Relaxed structures from a DFT study of NH3 adsorbed on bare monoclinic WO3(001)

They can include metastable forms and reference structures, such as a clean host or a free molecule. Learned potentials proposed many of the starting structures, and made any amorphous part.

A slab (H3NO96W32), relaxed in r2SCAN+rVV10 with the first 64 atoms held:
132
Lattice="10.4162 0 0 -0.0416 10.4161 0 0 0 33" pbc="T T F"
O 4.424 1.112 5
O 9.318 1.441 5.007
O 9.612 6.32 5
O 4.089 6.649 5.007
W 4.149 1.048 6.661
W 9.277 1.123 6.662
O 8.126 4.812 6.746
O 2.88 4.854 6.699
W 4.048 6.331 6.662
W 9.336 6.256 6.661
O 2.897 10.02 6.746
O 8.067 10.062 6.699
O 2.665 2.281 6.782
O 5.561 5.127 6.781
O 7.852 7.489 6.782
O 0.332 10.335 6.781
O 7.856 2.3 7.171
O 0.109 2.528 7.24
O 5.28 2.561 7.194
O 0.368 5.108 7.168
O 2.628 7.508 7.171
O 5.297 7.737 7.24
O 0.051 7.769 7.194
O 5.555 10.316 7.168
W 1.564 3.659 7.407
W 6.673 3.763 7.408
W 6.751 8.867 7.407
W 1.444 8.971 7.408
O 9.296 0.739 8.964
O 3.805 1.02 8.976
O 4.067 5.947 8.964
O 8.992 6.228 8.976
O 1.916 3.687 9.095
O 6.723 4.072 9.104
O 7.103 8.895 9.095
O 1.494 9.28 9.104
W 4.215 0.994 10.665
W 9.344 1.102 10.664
O 0.459 2.131 10.727
O 5.624 2.179 10.667
O 8.207 2.538 10.728
O 0.05 4.708 10.725
W 9.402 6.202 10.665
W 4.115 6.31 10.664
O 5.646 7.339 10.727
O 0.395 7.387 10.667
O 2.978 7.746 10.728
O 5.237 9.916 10.725
O 3.039 2.491 11.233
O 5.211 4.751 11.222
O 2.626 5.152 11.223
O 8.226 7.699 11.233
O -0.018 9.959 11.222
O 7.813 10.36 11.223
W 1.601 3.622 11.293
W 6.707 3.693 11.293
O 7.883 5.107 11.284
W 6.788 8.83 11.293
W 1.478 8.902 11.293
O 2.654 10.315 11.284
O 4.554 1.029 12.857
O 9.432 1.367 12.868
O 9.741 6.237 12.857
O 4.203 6.575 12.868
O 6.734 3.251 12.976
O 1.197 3.593 12.987
O 1.506 8.461 12.977
O 6.389 8.802 12.988
W 9.462 0.922 14.547
W 4.144 0.992 14.547
W 9.328 6.196 14.547
O 8.253 9.925 14.544
O 2.717 2.138 14.599
O 3.056 4.725 14.556
O 8.318 4.667 14.6
O 5.739 5.085 14.632
W 4.233 6.13 14.564
O 7.905 7.341 14.606
O 3.088 9.885 14.609
O 0.511 10.296 14.61
O 7.962 2.076 15.105
O 5.29 2.496 15.128
O 0.478 5.127 15.121
O 2.737 7.307 15.117
O 0.061 7.699 15.122
O 5.672 10.342 15.113
O 0.124 2.444 15.175
W 6.819 3.509 15.177
W 1.531 3.625 15.171
O 5.325 7.66 15.182
W 1.582 8.723 15.171
W 6.724 8.841 15.171
O 9.452 0.536 16.74
O 3.825 0.935 16.732
O 4.215 5.788 16.739
O 9.002 6.128 16.729
O 1.94 3.579 16.86
O 6.911 3.865 16.878
O 7.164 8.843 16.859
O 1.619 9.125 16.867
W 9.521 0.841 18.437
W 4.19 0.972 18.417
W 9.376 6.168 18.412
W 4.305 6.09 18.466
O 5.722 7.278 18.51
O 3.085 7.583 18.52
O 0.492 2.032 18.648
O 5.665 2.064 18.58
O 0.424 7.278 18.556
O 8.336 2.308 18.697
O 0.126 4.692 18.654
O 5.333 9.915 18.652
O 3.108 2.353 19.047
O 5.389 4.658 18.977
O 2.775 5.025 19.012
O 8.295 7.555 19.04
W 1.61 3.589 19.146
W 1.695 8.694 19.11
W 6.799 8.787 19.123
O 0.142 9.878 19.076
O 2.823 10.199 19.139
O 7.999 10.228 19.125
W 6.911 3.49 19.157
O 8.055 4.98 19.154
O 6.811 3.196 20.82
O 1.363 3.543 20.819
N 4.274 6.474 20.765
O 1.721 8.282 20.759
O 6.455 8.628 20.781
H 3.387 6.885 21.055
H 5.013 7.109 21.069
H 4.387 5.601 21.27

A slab (H3NO96W32), relaxed in r2SCAN+rVV10 with the first 64 atoms held:
132
Lattice="10.4162 0 0 -0.0416 10.4161 0 0 0 33" pbc="T T F"
O 4.424 1.112 5
O 9.318 1.441 5.007
O 9.612 6.32 5
O 4.089 6.649 5.007
W 4.149 1.048 6.661
W 9.277 1.123 6.662
O 8.126 4.812 6.746
O 2.88 4.854 6.699
W 4.048 6.331 6.662
W 9.336 6.256 6.661
O 2.897 10.02 6.746
O 8.067 10.062 6.699
O 2.665 2.281 6.782
O 5.561 5.127 6.781
O 7.852 7.489 6.782
O 0.332 10.335 6.781
O 7.856 2.3 7.171
O 0.109 2.528 7.24
O 5.28 2.561 7.194
O 0.368 5.108 7.168
O 2.628 7.508 7.171
O 5.297 7.737 7.24
O 0.051 7.769 7.194
O 5.555 10.316 7.168
W 1.564 3.659 7.407
W 6.673 3.763 7.408
W 6.751 8.867 7.407
W 1.444 8.971 7.408
O 9.296 0.739 8.964
O 3.805 1.02 8.976
O 4.067 5.947 8.964
O 8.992 6.228 8.976
O 1.916 3.687 9.095
O 6.723 4.072 9.104
O 7.103 8.895 9.095
O 1.494 9.28 9.104
W 4.215 0.994 10.665
W 9.344 1.102 10.664
O 0.459 2.131 10.727
O 5.624 2.179 10.667
O 8.207 2.538 10.728
O 0.05 4.708 10.725
W 9.402 6.202 10.665
W 4.115 6.31 10.664
O 5.646 7.339 10.727
O 0.395 7.387 10.667
O 2.978 7.746 10.728
O 5.237 9.916 10.725
O 3.039 2.491 11.233
O 5.211 4.751 11.222
O 2.626 5.152 11.223
O 8.226 7.699 11.233
O -0.018 9.959 11.222
O 7.813 10.36 11.223
W 1.601 3.622 11.293
W 6.707 3.693 11.293
O 7.883 5.107 11.284
W 6.788 8.83 11.293
W 1.478 8.902 11.293
O 2.654 10.315 11.284
O 4.554 1.029 12.857
O 9.432 1.367 12.868
O 9.741 6.237 12.857
O 4.203 6.575 12.868
O 6.734 3.251 12.976
O 1.197 3.592 12.987
O 1.507 8.461 12.977
O 6.389 8.802 12.988
W 9.463 0.921 14.547
W 4.144 0.993 14.548
W 9.329 6.196 14.547
O 8.254 9.924 14.544
O 2.717 2.137 14.599
O 3.056 4.725 14.556
O 8.318 4.667 14.601
O 5.74 5.084 14.633
W 4.234 6.129 14.564
O 7.905 7.34 14.606
O 3.089 9.885 14.609
O 0.512 10.296 14.608
O 7.962 2.075 15.105
O 5.29 2.496 15.127
O 0.478 5.127 15.12
O 2.736 7.307 15.117
O 0.061 7.699 15.122
O 5.672 10.342 15.113
O 0.123 2.444 15.175
W 6.82 3.508 15.176
W 1.531 3.625 15.17
O 5.325 7.66 15.181
W 1.582 8.723 15.17
W 6.724 8.841 15.171
O 9.453 0.534 16.739
O 3.827 0.935 16.732
O 4.216 5.789 16.739
O 9.003 6.128 16.729
O 1.94 3.579 16.86
O 6.912 3.862 16.878
O 7.163 8.843 16.859
O 1.619 9.124 16.867
W 9.525 0.837 18.436
W 4.191 0.971 18.417
W 9.377 6.168 18.412
W 4.309 6.085 18.466
O 5.722 7.277 18.512
O 3.088 7.585 18.52
O 0.492 2.032 18.645
O 5.666 2.062 18.583
O 0.424 7.278 18.556
O 8.338 2.309 18.7
O 0.125 4.692 18.653
O 5.332 9.914 18.65
O 3.109 2.354 19.046
O 5.389 4.655 18.974
O 2.774 5.027 19.01
O 8.296 7.556 19.04
W 1.611 3.588 19.144
W 1.7 8.69 19.108
W 6.8 8.787 19.122
O 0.141 9.877 19.075
O 2.822 10.201 19.139
O 7.997 10.23 19.122
W 6.917 3.486 19.157
O 8.053 4.982 19.153
O 6.813 3.197 20.821
O 1.362 3.542 20.817
N 4.276 6.471 20.766
O 1.724 8.281 20.758
O 6.456 8.63 20.78
H 3.393 6.891 21.056
H 5.02 7.101 21.066
H 4.382 5.6 21.276
